Relaxed crystal structures

Bi2VO5 (Imm2), relaxed in r2SCAN+U:
{"group": "Imm2", "cell": {"a": 3.518, "b": 16.043, "c": 4.094}, "sites": [["Bi", "4d", 0, 0.3303, 0], ["V", "2a", 0, 0, 0.016], ["O", "2b", 0, 0.5, 0.6917], ["O", "4d", 0, 0.0972, 0.8231], ["O", "4d", 0, 0.2578, 0.457]]}

NaYVO4 (P4/nmm), relaxed in r2SCAN+U:
{"group": "P4/nmm", "origin": 2, "cell": {"a": 3.784, "c": 12.109}, "sites": [["Na", "2c", 0.25, 0.25, 0.6042], ["Y", "2c", 0.25, 0.25, 0.903], ["V", "2c", 0.25, 0.25, 0.2768], ["O", "2c", 0.25, 0.25, 0.4138], ["O", "2a", 0.75, 0.25, 0], ["O", "4f", 0.75, 0.25, 0.2353]]}

NaAcVO4 (P4/nmm), relaxed in r2SCAN:
{"group": "P4/nmm", "origin": 2, "cell": {"a": 3.802, "c": 12.958}, "sites": [["Na", "2c", 0.25, 0.25, 0.5959], ["Ac", "2c", 0.25, 0.25, 0.8814], ["V", "2c", 0.25, 0.25, 0.29], ["O", "2c", 0.25, 0.25, 0.4182], ["O", "2c", 0.25, 0.25, 0.0798], ["O", "4f", 0.75, 0.25, 0.2568]]}

Na2Ac2V3O10 (I4/mmm), relaxed in r2SCAN+U:
{"group": "I4/mmm", "cell": {"a": 3.905, "c": 27.54}, "sites": [["Na", "4e", 0, 0, 0.2952], ["Ac", "4e", 0, 0, 0.4252], ["V", "2a", 0, 0, 0], ["V", "4e", 0, 0, 0.1519], ["O", "4c", 0, 0.5, 0], ["O", "4e", 0, 0, 0.0674], ["O", "8g", 0, 0.5, 0.1381], ["O", "4e", 0, 0, 0.2121]]}

Na2Ac2V3O10 (I4/mmm), relaxed in r2SCAN+U:
{"group": "I4/mmm", "cell": {"a": 4.001, "c": 26.223}, "sites": [["Na", "4d", 0, 0.5, 0.25], ["Ac", "4e", 0, 0, 0.4226], ["V", "2a", 0, 0, 0], ["V", "4e", 0, 0, 0.1513], ["O", "4c", 0, 0.5, 0], ["O", "4e", 0, 0, 0.07], ["O", "8g", 0, 0.5, 0.1397], ["O", "4e", 0, 0, 0.2159]]}
